Relaxed structures: F-43m CdS(111)A on P-3m1 MgI2(0001)

4 cells of CdS(111)A on 4 of MgI2(0001), with [1-10] along [11-20]; the film is strained by +0.2% and +0.2% in the plane and −0.2% along its normal. The learned potential PET-MAD placed the film on the substrate, for up to three pairs of terminations. DFT then relaxed up to 6 Å on each side of the interface, with the rest of the substrate held and the rest of the film rigid, and the same atoms of each slab alone.

The interface (28 Cd, 24 I, 12 Mg and 28 S atoms), relaxed in r2SCAN+rVV10:
92
Lattice="8.3107 0 0 -4.1553 7.1972 0 0 0 56" pbc="T T F"
I 2.075 1.196 6.996
I 6.23 1.196 6.996
I -0.003 4.794 6.996
I 4.152 4.794 6.996
Mg 2.073 3.593 8.65
Mg 6.228 3.593 8.65
Mg -0.005 7.192 8.65
Mg 4.15 7.192 8.65
I -0.005 2.395 10.311
I 4.151 2.395 10.311
I -2.082 5.993 10.311
I 2.073 5.993 10.311
I 2.078 1.2 13.831
I 6.233 1.2 13.831
I 0 4.798 13.831
I 4.155 4.798 13.831
Mg 0 0 15.496
Mg 4.155 0 15.496
Mg -2.078 3.599 15.496
Mg 2.078 3.599 15.496
I 0 2.399 17.162
I 4.155 2.399 17.162
I -2.078 5.998 17.162
I 2.078 5.998 17.162
I 2.107 1.206 20.642
I 6.262 1.206 20.646
I 4.186 4.805 20.643
I 0.033 4.803 20.695
Mg 0.031 0.007 22.295
Mg 4.183 0.05 22.335
Mg 2.147 3.583 22.336
Mg 6.226 3.586 22.335
I 0.03 2.4 23.969
I 4.188 2.406 24.021
I -2.057 6.01 23.971
I 2.113 6.01 23.968
Cd 0.056 2.236 27.305
Cd -2.146 6.07 27.307
Cd 2.276 6.075 27.304
S 2.314 1.297 27.439
S 6.104 1.303 27.441
S 4.219 4.59 27.437
S 0.063 4.793 27.482
Cd 2.167 1.206 29.977
Cd 6.271 1.205 29.978
Cd 4.221 4.757 29.975
Cd 0.066 4.789 30.061
S -4.093 7.188 30.812
S -2.014 3.591 30.851
S 2.142 3.59 30.852
S 0.062 7.189 30.852
Cd -2.007 3.587 33.377
Cd 2.148 3.587 33.377
Cd -4.085 7.186 33.377
Cd 0.071 7.186 33.377
S 0.071 2.388 34.213
S 4.226 2.388 34.213
S -2.007 5.986 34.213
S 2.148 5.986 34.213
Cd 0.071 2.388 36.754
Cd 4.226 2.388 36.754
Cd -2.007 5.986 36.754
Cd 2.148 5.986 36.754
S 2.148 1.188 37.59
S 6.304 1.188 37.59
S 0.071 4.787 37.59
S 4.226 4.787 37.59
Cd 2.148 1.188 40.131
Cd 6.304 1.188 40.131
Cd 0.071 4.787 40.131
Cd 4.226 4.787 40.131
S -2.007 3.587 40.967
S 2.148 3.587 40.967
S -4.085 7.186 40.967
S 0.071 7.186 40.967
Cd -2.007 3.587 43.508
Cd 2.148 3.587 43.508
Cd -4.085 7.186 43.508
Cd 0.071 7.186 43.508
S -2.007 5.986 43.929
S 0.069 2.386 44.431
S 4.228 2.388 44.435
S 2.149 5.988 44.435
Cd -1.987 5.998 46.304
Cd -0.027 2.322 47.044
Cd 4.339 2.327 47.047
Cd 2.149 6.117 47.048
S 2.154 1.032 47.723
S -0.062 4.867 47.719
S 4.364 4.865 47.71
S 6.312 1.194 48.041
Cd -2.02 5.974 49.009

The strained slab of F-43m CdS(111)A alone (28 Cd and 28 S atoms), relaxed in r2SCAN+rVV10:
56
Lattice="8.3107 0 0 -4.1553 7.1972 0 0 0 35.84" pbc="T T F"
Cd 0.071 2.234 7.092
Cd -2.138 6.087 7.092
Cd 2.3 6.082 7.09
S 2.333 1.312 7.186
S 6.127 1.304 7.185
S 4.237 4.596 7.174
S 0.079 4.801 7.218
Cd 2.174 1.21 9.716
Cd 6.281 1.207 9.717
Cd 4.232 4.757 9.706
Cd 0.075 4.793 9.793
S -2.002 3.594 10.597
S 2.151 3.596 10.596
S -4.083 7.186 10.561
S 0.071 7.19 10.597
Cd -2.007 3.584 13.118
Cd 2.148 3.584 13.118
Cd -4.085 7.183 13.118
Cd 0.07 7.183 13.118
S 0.07 2.385 13.954
S 4.226 2.385 13.954
S -2.007 5.983 13.954
S 2.148 5.983 13.954
Cd 0.07 2.385 16.495
Cd 4.226 2.385 16.495
Cd -2.007 5.983 16.495
Cd 2.148 5.983 16.495
S 2.148 1.185 17.331
S 6.303 1.185 17.331
S 0.07 4.784 17.331
S 4.226 4.784 17.331
Cd 2.148 1.185 19.872
Cd 6.303 1.185 19.872
Cd 0.07 4.784 19.872
Cd 4.226 4.784 19.872
S -2.007 3.584 20.708
S 2.148 3.584 20.708
S -4.085 7.183 20.708
S 0.07 7.183 20.708
Cd -2.007 3.584 23.249
Cd 2.148 3.584 23.249
Cd -4.085 7.183 23.249
Cd 0.07 7.183 23.249
S -2.008 5.982 23.67
S 0.069 2.383 24.172
S 4.227 2.384 24.176
S 2.148 5.985 24.176
Cd -1.987 5.995 26.045
Cd -0.028 2.319 26.785
Cd 4.339 2.323 26.787
Cd 2.148 6.114 26.789
S 2.154 1.029 27.463
S -0.062 4.864 27.46
S 4.363 4.862 27.451
S 6.311 1.191 27.781
Cd -2.02 5.971 28.75

The interface (28 Cd, 24 I, 12 Mg and 28 S atoms), relaxed in r2SCAN+rVV10:
92
Lattice="8.3107 0 0 -4.1553 7.1972 0 0 0 56" pbc="T T F"
I 2.075 1.196 6.739
I 6.23 1.196 6.739
I -0.003 4.794 6.739
I 4.152 4.794 6.739
Mg 2.073 3.593 8.393
Mg 6.228 3.593 8.393
Mg -0.005 7.192 8.393
Mg 4.15 7.192 8.393
I -0.005 2.395 10.053
I 4.151 2.395 10.053
I -2.082 5.993 10.053
I 2.073 5.993 10.053
I 2.078 1.2 13.574
I 6.233 1.2 13.574
I 0 4.798 13.574
I 4.155 4.798 13.574
Mg 0 0 15.239
Mg 4.155 0 15.239
Mg -2.078 3.599 15.239
Mg 2.078 3.599 15.239
I 0 2.399 16.905
I 4.155 2.399 16.905
I -2.078 5.998 16.905
I 2.078 5.998 16.905
I 2.095 1.205 20.356
I 6.251 1.212 20.425
I 0.007 4.798 20.425
I 4.177 4.799 20.425
Mg 0.032 0.014 22.047
Mg 4.159 0.013 22.047
Mg -2.063 3.603 22.12
Mg 2.092 3.592 22.053
I 0.05 2.383 23.712
I 4.136 2.382 23.716
I -2.059 6.043 23.715
I 2.096 6 23.746
S -2.045 3.584 26.461
Cd -0.16 2.495 27.884
Cd 4.38 2.497 27.883
Cd -2.042 5.764 27.882
S 2.111 1.185 28.438
Cd 2.113 5.985 28.79
S 6.264 1.183 29.039
S 0.039 4.788 29.035
S 4.189 4.787 29.034
Cd 2.107 1.174 31.161
Cd 6.261 1.179 31.548
Cd 0.024 4.771 31.544
Cd 4.19 4.77 31.543
S -2.048 3.574 32.276
S 2.107 3.574 32.276
S -4.125 7.173 32.276
S 0.03 7.173 32.276
Cd -2.048 3.574 34.817
Cd 2.107 3.574 34.817
Cd -4.125 7.173 34.817
Cd 0.03 7.173 34.817
S 0.03 2.375 35.653
S 4.185 2.375 35.653
S -2.048 5.973 35.653
S 2.108 5.973 35.653
Cd 0.03 2.375 38.194
Cd 4.185 2.375 38.194
Cd -2.048 5.973 38.194
Cd 2.108 5.973 38.194
S 2.107 1.175 39.03
S 6.263 1.175 39.03
S 0.03 4.774 39.03
S 4.185 4.774 39.03
Cd 2.107 1.175 41.571
Cd 6.263 1.175 41.571
Cd 0.03 4.774 41.571
Cd 4.185 4.774 41.571
S -2.048 3.574 42.407
S 2.107 3.574 42.407
S -4.125 7.173 42.407
S 0.03 7.173 42.407
Cd -2.034 3.566 44.95
Cd 0.027 7.176 44.929
Cd 2.088 3.566 44.951
Cd -4.13 7.191 44.95
S 0.027 2.374 45.747
S 4.184 2.388 45.784
S -2.06 5.969 45.779
S 2.113 5.969 45.781
Cd 4.18 1.93 48.274
Cd 0.028 2.374 48.312
Cd -1.656 6.199 48.269
Cd 1.709 6.205 48.274
S 2.062 1.199 49.257
S 6.3 1.207 49.255
S 0.026 4.72 49.261

The strained slab of F-43m CdS(111)A alone (28 Cd and 28 S atoms), relaxed in r2SCAN+rVV10:
56
Lattice="8.3107 0 0 -4.1553 7.1972 0 0 0 36" pbc="T T F"
S -2.036 3.584 6.565
Cd -0.172 2.51 8.04
Cd 4.407 2.509 8.047
Cd -2.034 5.74 8.045
S 2.117 1.184 8.633
Cd 2.119 5.99 9.031
S 6.274 1.193 9.211
S 0.042 4.785 9.206
S 4.198 4.786 9.204
Cd 2.107 1.175 11.315
Cd 6.262 1.181 11.722
Cd 0.024 4.769 11.717
Cd 4.191 4.769 11.716
S -2.048 3.574 12.449
S 2.107 3.574 12.449
S -4.125 7.173 12.449
S 0.03 7.173 12.449
Cd -2.048 3.574 14.99
Cd 2.107 3.574 14.99
Cd -4.125 7.173 14.99
Cd 0.03 7.173 14.99
S 0.03 2.375 15.826
S 4.185 2.375 15.826
S -2.048 5.973 15.826
S 2.108 5.973 15.826
Cd 0.03 2.375 18.367
Cd 4.185 2.375 18.367
Cd -2.048 5.973 18.367
Cd 2.108 5.973 18.367
S 2.107 1.175 19.203
S 6.263 1.175 19.203
S 0.03 4.774 19.203
S 4.185 4.774 19.203
Cd 2.107 1.175 21.744
Cd 6.263 1.175 21.744
Cd 0.03 4.774 21.744
Cd 4.185 4.774 21.744
S -2.048 3.574 22.58
S 2.107 3.574 22.58
S -4.125 7.173 22.58
S 0.03 7.173 22.58
Cd -2.034 3.566 25.123
Cd 2.088 3.566 25.124
Cd -4.13 7.191 25.123
Cd 0.027 7.176 25.103
S 0.027 2.374 25.92
S 4.184 2.388 25.958
S -2.06 5.969 25.953
S 2.113 5.969 25.955
Cd 4.18 1.93 28.448
Cd -1.656 6.199 28.442
Cd 1.709 6.205 28.448
Cd 0.028 2.374 28.486
S 2.062 1.199 29.43
S 6.3 1.207 29.428
S 0.026 4.72 29.435
